Relaxed structures from a DFT study of Hg at the Σ5 (210)[001] symmetric tilt grain boundary in fcc Al

They can include metastable forms and reference structures, such as a clean host or a free molecule. Learned potentials proposed many of the starting structures, and made any amorphous part.

A periodic cell (Al159Hg), relaxed in r2SCAN with the first 25 atoms held:
160
Lattice="9.9866 4.4662 0 0 8.9323 0 0 0 29.5646" pbc="T T T"
Al 1.997 0.936 0
Al 0 5.402 0
Al 3.995 5.402 0
Al 7.989 5.402 0
Al 5.992 9.868 0
Al 1.997 3.582 1.27
Al 5.992 3.583 1.27
Al 0 8.049 1.27
Al 3.995 8.049 1.27
Al 7.989 8.049 1.27
Al 0 1.785 1.966
Al 1.997 6.252 1.966
Al 5.992 6.252 1.966
Al 3.995 10.718 1.966
Al 7.989 10.718 1.966
Al 0 1.785 27.598
Al 1.997 6.252 27.598
Al 5.992 6.252 27.598
Al 3.995 10.718 27.598
Al 7.989 10.718 27.598
Al 1.997 3.582 28.295
Al 5.992 3.583 28.295
Al 0 8.049 28.295
Al 3.995 8.049 28.295
Al 7.989 8.049 28.295
Al 0.001 4.487 2.899
Al 3.995 4.487 2.898
Al 7.99 4.486 2.9
Al 1.997 8.953 2.9
Al 5.994 8.951 2.901
Al 1.996 2.666 3.841
Al 0 7.131 3.844
Al 3.991 7.129 3.84
Al 7.99 7.132 3.842
Al 5.992 11.598 3.841
Al 1.996 5.359 4.697
Al 5.989 5.359 4.694
Al 9.985 5.359 4.696
Al 3.993 9.825 4.693
Al 7.989 9.825 4.697
Al 0.001 3.571 5.591
Al 3.996 3.573 5.592
Al 1.997 8.037 5.594
Al 5.993 8.036 5.592
Al 7.991 12.504 5.596
Al 2.001 1.77 6.487
Al 0.001 6.236 6.493
Al 3.996 6.238 6.486
Al 7.99 6.236 6.487
Al 5.995 10.706 6.487
Al 5.996 4.449 7.381
Al 2.001 4.45 7.383
Al 0.004 8.915 7.39
Al 3.998 8.915 7.382
Al 7.992 8.915 7.384
Al 0.006 2.664 8.269
Al 3.996 2.659 8.279
Al 2.001 7.125 8.285
Al 6.002 7.123 8.28
Al 7.996 11.594 8.284
Al 0.007 5.327 9.18
Al 3.999 5.327 9.169
Al 7.995 5.327 9.175
Al 2.005 9.793 9.177
Al 5.999 9.793 9.17
Al 2.004 3.54 10.072
Al 5.994 3.535 10.062
Al 0.008 8.002 10.079
Al 4.01 8.001 10.06
Al 7.997 8.004 10.072
Al 0.006 1.773 10.905
Al 2.001 6.23 10.94
Al 5.997 6.234 10.927
Al 4.006 10.702 10.925
Al 7.998 10.698 10.939
Al 7.965 4.405 11.848
Al 0.004 4.409 11.882
Al 4.011 4.43 11.859
Al 2.033 8.866 11.85
Al 5.986 8.894 11.861
Al 2.051 2.676 12.785
Al 0.008 7.09 12.823
Al 4.007 7.116 12.808
Al 7.946 7.141 12.795
Al 5.99 11.585 12.806
Al 2.01 5.312 13.524
Al 5.989 5.315 13.514
Al 4.014 9.78 13.513
Al 7.988 9.78 13.522
Hg 0.012 0.902 13.574
Al 3.998 3.489 14.791
Al 0.001 3.628 14.849
Al 2.089 7.901 14.826
Al 6 7.956 14.788
Al 7.914 12.369 14.831
Al 2.015 5.327 16.079
Al 5.992 5.318 16.065
Al 9.979 5.347 16.119
Al 3.982 9.786 16.065
Al 7.961 9.793 16.077
Al 0 7.13 16.749
Al 2.005 2.667 16.788
Al 4.017 7.119 16.793
Al 7.981 7.135 16.787
Al 5.969 11.585 16.792
Al 3.999 4.429 17.717
Al 7.984 4.428 17.708
Al 1.997 8.894 17.706
Al 5.983 8.896 17.715
Al 9.985 8.909 17.715
Al 5.997 6.245 18.647
Al 1.994 6.255 18.646
Al 3.986 10.709 18.647
Al 7.989 10.72 18.645
Al 9.985 6.26 18.661
Al 1.998 3.556 19.505
Al 5.99 3.551 19.51
Al 0.001 8.023 19.498
Al 3.997 8.02 19.51
Al 7.991 8.024 19.506
Al 0.002 5.343 20.4
Al 3.996 5.339 20.397
Al 7.991 5.34 20.399
Al 1.998 9.806 20.399
Al 5.994 9.806 20.398
Al 3.994 2.669 21.292
Al 1.997 7.138 21.293
Al 5.991 7.136 21.292
Al 9.985 7.142 21.299
Al 7.99 11.604 21.293
Al 1.997 4.458 22.189
Al 5.99 4.455 22.189
Al 3.994 8.922 22.19
Al 7.985 8.925 22.189
Al 9.985 13.388 22.186
Al 1.996 1.775 23.083
Al 3.993 6.243 23.082
Al 7.986 6.241 23.084
Al 5.99 10.709 23.083
Al 9.984 10.71 23.082
Al 3.993 3.573 23.977
Al 7.986 3.573 23.979
Al 1.993 8.039 23.977
Al 5.987 8.039 23.977
Al 9.982 8.041 23.979
Al 1.994 5.36 24.87
Al 5.99 5.359 24.872
Al 9.983 5.358 24.87
Al 3.992 9.826 24.872
Al 7.985 9.827 24.87
Al 1.997 2.663 25.727
Al -0.001 7.13 25.727
Al 3.994 7.13 25.728
Al 7.989 7.129 25.728
Al 5.993 11.595 25.728
Al 3.993 4.482 26.664
Al 7.987 4.483 26.665
Al 1.996 8.95 26.664
Al 5.991 8.948 26.664
Al 9.985 8.949 26.665

A periodic cell (Al160Hg), relaxed in r2SCAN with the first 25 atoms held:
161
Lattice="9.9866 4.4662 0 0 8.9323 0 0 0 29.5646" pbc="T T T"
Al 1.997 0.936 0
Al 0 5.402 0
Al 3.995 5.402 0
Al 7.989 5.402 0
Al 5.992 9.868 0
Al 1.997 3.582 1.27
Al 5.992 3.583 1.27
Al 0 8.049 1.27
Al 3.995 8.049 1.27
Al 7.989 8.049 1.27
Al 0 1.785 1.966
Al 1.997 6.252 1.966
Al 5.992 6.252 1.966
Al 3.995 10.718 1.966
Al 7.989 10.718 1.966
Al 0 1.785 27.598
Al 1.997 6.252 27.598
Al 5.992 6.252 27.598
Al 3.995 10.718 27.598
Al 7.989 10.718 27.598
Al 1.997 3.582 28.295
Al 5.992 3.583 28.295
Al 0 8.049 28.295
Al 3.995 8.049 28.295
Al 7.989 8.049 28.295
Al 0.002 4.485 2.888
Al 3.995 4.487 2.886
Al 7.991 4.484 2.888
Al 1.998 8.95 2.886
Al 5.993 8.95 2.887
Al 1.997 2.663 3.827
Al 3.995 7.127 3.825
Al 7.986 7.128 3.827
Al 5.991 11.594 3.827
Al 9.985 11.593 3.828
Al 1.995 5.353 4.678
Al 5.991 5.354 4.675
Al 9.984 5.357 4.671
Al 3.991 9.819 4.677
Al 7.99 9.819 4.678
Al 0.002 3.564 5.572
Al 3.996 3.566 5.568
Al 1.997 8.031 5.566
Al 5.991 8.031 5.571
Al 7.991 12.498 5.567
Al 1.999 1.764 6.462
Al 0.002 6.227 6.461
Al 3.999 6.23 6.456
Al 7.991 6.232 6.465
Al 5.993 10.695 6.456
Al 5.999 4.44 7.348
Al 0.003 8.913 7.339
Al 3.993 8.903 7.348
Al 1.996 4.439 7.352
Al 7.997 8.905 7.353
Al 3.998 2.651 8.239
Al 2.001 7.114 8.232
Al 5.997 7.115 8.241
Al 7.992 11.581 8.232
Al 0.003 2.647 8.254
Al 0.005 5.313 9.14
Al 4.007 5.315 9.114
Al 7.995 5.324 9.137
Al 2.002 9.786 9.136
Al 5.99 9.778 9.115
Al 1.999 3.528 10.032
Al 6.011 3.525 10.014
Al 0.008 8.012 9.972
Al 3.99 7.986 10.013
Al 8.001 7.993 10.031
Al 0.004 1.744 10.919
Al 2.029 6.208 10.869
Al 5.996 6.219 10.877
Al 4.005 10.686 10.879
Al 7.97 10.675 10.871
Al 4.046 4.406 11.771
Al 7.974 4.402 11.827
Al 2.024 8.865 11.828
Al 5.95 8.866 11.771
Al 0.001 4.408 11.859
Al 0.008 7.088 12.546
Al 2.038 2.626 12.721
Al 7.961 7.095 12.722
Al 5.972 2.674 12.759
Al 4.023 7.136 12.76
Al 0.009 0.668 13.479
Al 2.2 5.296 13.463
Al 5.991 5.325 13.5
Al 4.016 9.791 13.501
Al 7.797 9.759 13.467
Hg 0.011 3.1 14.77
Al 4.024 3.484 14.785
Al 0.004 5.866 14.797
Al 5.979 7.95 14.78
Al 2.071 7.974 14.791
Al 7.942 12.442 14.797
Al 0.004 0.7 16.096
Al 2.213 5.324 16.108
Al 5.978 5.351 16.076
Al 4.005 9.821 16.074
Al 7.779 9.791 16.107
Al 5.971 2.703 16.826
Al 4.026 7.169 16.822
Al 2.036 2.66 16.855
Al 7.961 7.124 16.851
Al 0.003 7.123 17.026
Al 0.005 4.443 17.707
Al 4.046 4.435 17.814
Al 7.972 4.434 17.75
Al 2.021 8.899 17.751
Al 5.946 8.902 17.81
Al 0.002 1.779 18.652
Al 2.025 6.238 18.703
Al 5.994 6.249 18.696
Al 3.998 10.716 18.696
Al 7.968 10.706 18.702
Al 1.995 3.557 19.542
Al 8 8.024 19.543
Al 6.007 3.548 19.565
Al 0.003 8.04 19.603
Al 3.985 8.015 19.565
Al 0.007 5.335 20.428
Al 7.994 5.346 20.434
Al 2.001 9.814 20.436
Al 4.005 5.336 20.458
Al 5.989 9.803 20.459
Al 0.003 2.667 21.316
Al 3.996 2.671 21.332
Al 1.998 7.133 21.339
Al 5.996 7.137 21.33
Al 7.992 11.598 21.339
Al 1.995 4.453 22.218
Al 5.997 4.453 22.223
Al 0.002 8.927 22.233
Al 3.991 8.924 22.224
Al 7.995 8.921 22.219
Al 1.996 1.776 23.108
Al -0.001 6.239 23.108
Al 3.996 6.241 23.114
Al 7.99 6.241 23.107
Al 5.991 10.708 23.116
Al 3.993 3.573 24.002
Al 7.987 3.572 24.004
Al 1.993 8.039 24.004
Al 5.991 8.04 24.002
Al 9.984 8.037 24
Al 1.995 5.358 24.889
Al 5.992 5.356 24.892
Al 9.985 5.36 24.896
Al 3.991 9.824 24.89
Al 7.989 9.824 24.888
Al 1.999 2.662 25.741
Al 0 7.128 25.739
Al 3.995 7.127 25.742
Al 7.99 7.128 25.742
Al 5.991 11.595 25.741
Al 3.994 4.483 26.676
Al 7.988 4.483 26.677
Al 5.991 8.95 26.677
Al 9.985 8.948 26.675
Al 1.997 8.951 26.679

A periodic cell (Al159Hg), relaxed in r2SCAN with the first 25 atoms held:
160
Lattice="9.9866 4.4662 0 0 8.9323 0 0 0 29.5646" pbc="T T T"
Al 1.997 0.936 0
Al 0 5.402 0
Al 3.995 5.402 0
Al 7.989 5.402 0
Al 5.992 9.868 0
Al 1.997 3.582 1.27
Al 5.992 3.583 1.27
Al 0 8.049 1.27
Al 3.995 8.049 1.27
Al 7.989 8.049 1.27
Al 0 1.785 1.966
Al 1.997 6.252 1.966
Al 5.992 6.252 1.966
Al 3.995 10.718 1.966
Al 7.989 10.718 1.966
Al 0 1.785 27.598
Al 1.997 6.252 27.598
Al 5.992 6.252 27.598
Al 3.995 10.718 27.598
Al 7.989 10.718 27.598
Al 1.997 3.582 28.295
Al 5.992 3.583 28.295
Al 0 8.049 28.295
Al 3.995 8.049 28.295
Al 7.989 8.049 28.295
Al 0.001 4.49 2.899
Al 3.995 4.491 2.898
Al 7.992 4.491 2.899
Al 1.998 8.958 2.899
Al 5.992 8.958 2.897
Al 1.994 2.673 3.843
Al 3.993 7.14 3.838
Al 7.989 7.139 3.843
Al 5.992 11.604 3.837
Al 9.984 11.606 3.839
Al 1.994 5.369 4.693
Al 5.991 5.371 4.69
Al 9.984 5.371 4.699
Al 3.991 9.837 4.691
Al 7.987 9.835 4.693
Al 3.996 3.584 5.588
Al 7.989 3.587 5.59
Al 1.996 8.056 5.591
Al 5.993 8.052 5.589
Al 9.985 8.053 5.598
Al 1.996 1.788 6.495
Al -0.001 6.258 6.483
Al 3.996 6.256 6.48
Al 7.992 6.256 6.497
Al 5.995 10.72 6.481
Al 0.003 0.006 7.395
Al 2.003 4.471 7.382
Al 5.993 4.468 7.378
Al 3.996 8.937 7.376
Al 7.987 8.937 7.382
Al 0.002 2.685 8.289
Al 3.998 2.679 8.277
Al 5.995 7.145 8.277
Al 2.006 7.157 8.274
Al 7.988 11.619 8.274
Al 0.004 5.369 9.144
Al 7.99 5.348 9.185
Al 4.001 5.359 9.165
Al 2.003 9.814 9.184
Al 5.995 9.824 9.164
Al 2.022 3.561 10.059
Al 5.984 3.579 10.065
Al 0.005 8.025 10.088
Al 4.013 8.044 10.065
Al 7.977 8.029 10.055
Al 0.006 1.765 10.936
Al 3.997 1.795 10.94
Al 2.044 6.301 10.918
Al 5.999 6.261 10.938
Al 7.951 10.766 10.924
Al 3.993 4.453 11.852
Al 7.985 4.455 11.897
Al 2.007 8.924 11.897
Al 5.999 8.914 11.851
Hg 9.983 8.938 11.988
Al 5.963 2.701 12.796
Al 4.022 7.167 12.796
Al 2.057 2.661 12.874
Al 7.934 7.124 12.885
Al 9.985 11.678 12.872
Al 0.007 0.922 13.541
Al 5.956 5.331 13.532
Al 4.037 9.797 13.531
Al 2.098 5.394 13.55
Al 7.888 9.867 13.554
Al 4.009 3.498 14.824
Al 2.011 7.98 14.805
Al 5.988 7.964 14.822
Al 7.985 12.453 14.807
Al 0.011 3.437 14.915
Al 1.974 5.288 16.084
Al 5.987 5.306 16.08
Al 9.982 5.281 16.094
Al 3.992 9.773 16.081
Al 8.006 9.754 16.085
Al 2.005 2.626 16.799
Al 0.001 7.097 16.781
Al 3.988 7.1 16.774
Al 7.985 7.091 16.798
Al 6.002 11.566 16.776
Al 0 4.402 17.741
Al 3.993 4.404 17.711
Al 7.985 4.402 17.72
Al 2 8.867 17.72
Al 5.992 8.871 17.711
Al 1.997 6.223 18.649
Al 7.988 10.691 18.65
Al 0 1.755 18.659
Al 5.988 6.225 18.652
Al 4 10.691 18.653
Al 2.002 3.529 19.513
Al 5.994 3.532 19.509
Al 0.002 7.994 19.508
Al 3.997 7.996 19.508
Al 7.988 7.995 19.514
Al 0.002 5.319 20.409
Al 3.997 5.318 20.401
Al 7.99 5.317 20.404
Al 2.002 9.784 20.403
Al 5.995 9.785 20.402
Al 0 2.651 21.299
Al 3.996 2.653 21.298
Al 1.998 7.118 21.295
Al 5.992 7.117 21.298
Al 7.988 11.584 21.296
Al 1.998 4.44 22.192
Al 5.991 4.441 22.191
Al -0.001 8.906 22.192
Al 3.996 8.906 22.189
Al 7.989 8.906 22.193
Al 1.997 1.762 23.085
Al 3.995 6.227 23.084
Al 7.987 6.228 23.086
Al 5.992 10.694 23.086
Al 9.985 10.694 23.088
Al 3.992 3.562 23.979
Al 1.995 8.028 23.979
Al 5.991 8.028 23.981
Al 9.983 8.028 23.981
Al 7.985 12.494 23.98
Al 1.996 5.35 24.873
Al 5.989 5.351 24.873
Al 9.985 5.35 24.873
Al 3.992 9.817 24.873
Al 7.986 9.816 24.874
Al 1.998 2.656 25.728
Al 0 7.123 25.729
Al 3.996 7.122 25.729
Al 7.99 7.123 25.728
Al 5.992 11.589 25.73
Al 3.993 4.479 26.664
Al 7.989 4.479 26.665
Al 1.996 8.946 26.665
Al 5.992 8.945 26.666
Al 9.985 8.945 26.665

A periodic cell (Al159Hg), relaxed in r2SCAN with the first 25 atoms held:
160
Lattice="9.9866 4.4662 0 0 8.9323 0 0 0 29.5646" pbc="T T T"
Al 1.997 0.936 0
Al 0 5.402 0
Al 3.995 5.402 0
Al 7.989 5.402 0
Al 5.992 9.868 0
Al 1.997 3.582 1.27
Al 5.992 3.583 1.27
Al 0 8.049 1.27
Al 3.995 8.049 1.27
Al 7.989 8.049 1.27
Al 0 1.785 1.966
Al 1.997 6.252 1.966
Al 5.992 6.252 1.966
Al 3.995 10.718 1.966
Al 7.989 10.718 1.966
Al 0 1.785 27.598
Al 1.997 6.252 27.598
Al 5.992 6.252 27.598
Al 3.995 10.718 27.598
Al 7.989 10.718 27.598
Al 1.997 3.582 28.295
Al 5.992 3.583 28.295
Al 0 8.049 28.295
Al 3.995 8.049 28.295
Al 7.989 8.049 28.295
Al 0.002 4.489 2.895
Al 3.996 4.489 2.897
Al 7.992 4.487 2.902
Al 1.998 8.952 2.901
Al 5.993 8.952 2.896
Al 1.998 2.665 3.838
Al 3.992 7.133 3.839
Al 7.987 7.131 3.838
Al 5.991 11.6 3.839
Al 9.986 11.599 3.843
Al 1.996 5.364 4.695
Al 5.99 5.361 4.691
Al 9.984 5.361 4.7
Al 3.995 9.825 4.691
Al 7.985 9.828 4.693
Al 0.001 3.579 5.579
Al 3.993 3.573 5.59
Al 7.991 3.575 5.599
Al 1.996 8.04 5.597
Al 5.997 8.037 5.59
Al 2.006 1.773 6.486
Al 0.001 6.241 6.497
Al 3.998 6.241 6.484
Al 7.987 6.239 6.489
Al 5.992 10.704 6.487
Al 5.987 4.446 7.379
Al 2.008 4.456 7.385
Al 0.002 8.916 7.391
Al 4.004 8.913 7.376
Al 7.984 8.918 7.386
Al 0.007 2.681 8.226
Al 4.001 2.669 8.284
Al 2.007 7.126 8.288
Al 5.997 7.132 8.284
Al 7.987 11.592 8.289
Al 0.004 5.324 9.179
Al 4.018 5.343 9.179
Al 7.956 5.314 9.154
Al 2.044 9.783 9.156
Al 5.977 9.811 9.181
Al 5.991 3.545 10.088
Al 2.048 3.584 10.065
Al 0.008 7.969 10.076
Al 4.01 8.01 10.09
Al 7.951 8.048 10.076
Hg 0.007 1.808 10.932
Al 2.014 6.246 10.941
Al 7.985 10.709 10.943
Al 6.006 6.24 10.954
Al 3.993 10.71 10.955
Al 3.996 4.426 11.889
Al 7.957 4.393 11.931
Al 0.003 4.482 11.915
Al 2.038 8.863 11.924
Al 5.998 8.895 11.887
Al 0.005 7.147 12.839
Al 4.018 7.122 12.828
Al 5.977 11.589 12.836
Al 2.04 2.676 12.927
Al 7.948 7.142 12.92
Al 5.978 5.32 13.538
Al 2.01 5.352 13.528
Al 4.017 9.789 13.537
Al 7.988 9.822 13.53
Al 0.004 0.866 13.563
Al 0.006 3.513 14.808
Al 4.024 3.517 14.826
Al 2.014 7.983 14.815
Al 5.979 7.983 14.828
Al 7.987 12.448 14.813
Al 1.99 5.331 16.075
Al 5.992 5.331 16.081
Al 9.982 5.328 16.1
Al 3.987 9.798 16.08
Al 7.987 9.796 16.076
Al 1.998 2.665 16.771
Al 0 7.129 16.774
Al 3.995 7.127 16.779
Al 7.99 7.131 16.774
Al 5.994 11.591 16.778
Al 3.992 4.432 17.711
Al 7.987 4.43 17.718
Al 1.998 8.898 17.718
Al 5.992 8.899 17.712
Al 9.985 8.897 17.71
Al 1.995 6.25 18.647
Al 5.991 6.251 18.649
Al 3.994 10.717 18.647
Al 7.989 10.716 18.648
Al 9.985 6.253 18.656
Al 1.998 3.554 19.503
Al 5.992 3.554 19.506
Al 0.001 8.02 19.508
Al 3.997 8.021 19.506
Al 7.99 8.021 19.506
Al 0.002 5.339 20.398
Al 3.996 5.34 20.398
Al 7.99 5.34 20.401
Al 2 9.805 20.4
Al 5.994 9.808 20.4
Al 3.994 2.671 21.294
Al 1.998 7.138 21.293
Al 5.993 7.138 21.294
Al 9.986 7.137 21.297
Al 7.989 11.603 21.295
Al 1.996 4.456 22.188
Al 5.992 4.457 22.189
Al 3.995 8.923 22.188
Al 7.988 8.922 22.189
Al 9.985 13.388 22.189
Al 1.996 1.776 23.083
Al 3.993 6.242 23.082
Al 7.987 6.242 23.084
Al 5.991 10.708 23.082
Al 9.985 10.707 23.083
Al 3.991 3.573 23.977
Al 7.986 3.573 23.978
Al 1.994 8.04 23.977
Al 5.989 8.039 23.979
Al 9.983 8.039 23.98
Al 1.995 5.359 24.871
Al 5.989 5.359 24.872
Al 9.984 5.359 24.871
Al 3.992 9.825 24.871
Al 7.986 9.825 24.872
Al 1.998 2.663 25.727
Al 0 7.129 25.727
Al 3.994 7.129 25.728
Al 7.989 7.129 25.728
Al 5.992 11.596 25.727
Al 3.993 4.483 26.665
Al 7.988 4.483 26.664
Al 5.99 8.948 26.664
Al 9.985 8.949 26.664
Al 1.997 8.95 26.664

A slab (Al159Hg), relaxed in r2SCAN with the first 25 atoms held:
160
Lattice="9.9866 4.4662 0 0 8.9323 0 0 0 40.95" pbc="T T F"
Al 3.992 1.818 18.054
Al 1.994 6.284 18.054
Al 5.989 6.284 18.054
Al 9.984 6.283 18.054
Al 7.986 10.75 18.054
Al 1.994 3.62 18.771
Al 5.989 3.62 18.771
Al 3.992 8.086 18.771
Al 7.986 8.086 18.771
Al 9.984 12.552 18.771
Al 1.994 0.985 20.053
Al 3.992 5.451 20.053
Al 7.986 5.451 20.053
Al 5.989 9.917 20.053
Al 9.984 9.917 20.053
Al 1.994 3.634 21.32
Al 5.989 3.634 21.32
Al 3.992 8.1 21.32
Al 7.986 8.1 21.32
Al 9.984 12.566 21.32
Al 3.992 1.835 22.014
Al 1.994 6.3 22.014
Al 5.989 6.3 22.014
Al 9.984 6.3 22.014
Al 7.986 10.767 22.014
Hg 9.983 8.053 5.399
Al 1.948 5.403 6.424
Al 8.035 9.867 6.423
Al 0.003 0.952 6.454
Al 5.971 5.395 6.473
Al 4.012 9.859 6.473
Al 6.011 2.723 7.14
Al 3.981 7.188 7.139
Al 2.071 2.707 7.232
Al 0.004 7.236 7.176
Al 7.918 7.173 7.232
Al 3.975 4.487 8.137
Al 6.01 8.952 8.135
Al 7.98 4.499 8.15
Al 2.004 8.963 8.154
Al 9.986 8.982 8.264
Al 2.006 6.294 9.043
Al 9.985 6.298 9.049
Al 7.98 10.761 9.039
Al 4.022 1.815 9.069
Al 5.962 6.278 9.07
Al 5.986 3.572 9.941
Al 3.998 8.038 9.942
Al 9.983 12.503 9.932
Al 2.008 3.561 9.967
Al 7.978 8.026 9.966
Al 3.987 5.347 10.84
Al 7.987 5.351 10.836
Al 1.999 9.819 10.836
Al 6 9.813 10.838
Al 0 5.371 10.869
Al 0 2.674 11.737
Al 3.999 2.674 11.744
Al 2.003 7.142 11.727
Al 5.988 7.139 11.743
Al 7.985 11.609 11.725
Al 1.998 4.47 12.64
Al 5.99 4.463 12.632
Al 9.984 4.469 12.626
Al 3.993 8.933 12.632
Al 7.985 8.937 12.638
Al 1.994 1.795 13.54
Al 3.99 6.263 13.536
Al 7.986 6.261 13.538
Al 5.99 10.727 13.536
Al 9.982 10.737 13.542
Al 3.993 3.598 14.44
Al 7.984 3.598 14.435
Al 1.997 8.064 14.436
Al 5.988 8.065 14.439
Al 9.982 8.064 14.432
Al 1.995 5.391 15.328
Al 5.987 5.39 15.327
Al 9.983 5.391 15.326
Al 3.993 9.857 15.327
Al 7.985 9.857 15.328
Al 1.995 2.698 16.186
Al 5.992 2.697 16.187
Al 3.992 7.163 16.186
Al 7.988 7.165 16.184
Al 9.984 11.633 16.187
Al 3.991 4.518 17.131
Al 7.985 4.515 17.129
Al 1.995 8.982 17.128
Al 5.99 8.984 17.13
Al 9.984 8.983 17.128
Al 3.991 4.535 22.957
Al 7.986 4.533 22.958
Al 1.995 9.002 22.954
Al 5.99 8.999 22.956
Al 9.982 8.999 22.956
Al 1.997 2.712 23.896
Al 5.987 2.715 23.896
Al 3.994 7.18 23.894
Al 7.985 7.178 23.894
Al 9.985 11.644 23.899
Al 1.992 5.41 24.753
Al 5.984 5.407 24.751
Al 9.981 5.408 24.752
Al 3.987 9.874 24.756
Al 7.983 9.874 24.756
Al 7.987 3.616 25.645
Al 1.991 8.085 25.644
Al 9.983 8.083 25.649
Al 3.986 3.616 25.655
Al 5.99 8.084 25.654
Al 1.993 1.817 26.547
Al 3.994 6.282 26.542
Al 7.988 6.281 26.545
Al 5.989 10.748 26.538
Al 9.986 10.741 26.551
Al 1.989 4.485 27.447
Al 5.987 4.487 27.432
Al 9.982 4.49 27.437
Al 3.987 8.953 27.435
Al 7.989 8.954 27.45
Al 3.986 2.689 28.348
Al 1.988 7.157 28.333
Al 5.993 7.158 28.347
Al 7.991 11.622 28.331
Al 9.984 7.163 28.352
Al 1.992 0.902 29.229
Al 3.996 5.366 29.225
Al 7.986 5.369 29.231
Al 5.979 9.833 29.221
Al 9.984 9.815 29.272
Al 1.991 3.58 30.148
Al 5.988 3.569 30.116
Al 3.989 8.035 30.115
Al 7.989 8.042 30.147
Al 9.983 12.51 30.121
Al 3.966 1.797 31.036
Al 1.981 6.264 31.008
Al 6.008 6.264 31.036
Al 9.98 6.27 31.032
Al 7.99 10.732 31.009
Al 4.002 4.522 31.882
Al 7.977 4.508 31.892
Al 1.995 8.972 31.895
Al 5.967 8.985 31.883
Al 9.976 8.968 32.045
Al 5.96 2.726 32.781
Al 4.011 7.193 32.776
Al 9.979 11.63 32.819
Al 1.937 2.729 32.869
Al 8.034 7.195 32.872
Al 9.979 5.349 33.739
Al 2.054 5.449 33.714
Al 7.913 9.915 33.71
Al 5.999 5.439 33.806
Al 3.972 9.906 33.805
Al 3.98 3.647 34.477
Al 7.958 3.622 34.482
Al 2.019 8.082 34.478
Al 5.99 8.116 34.477
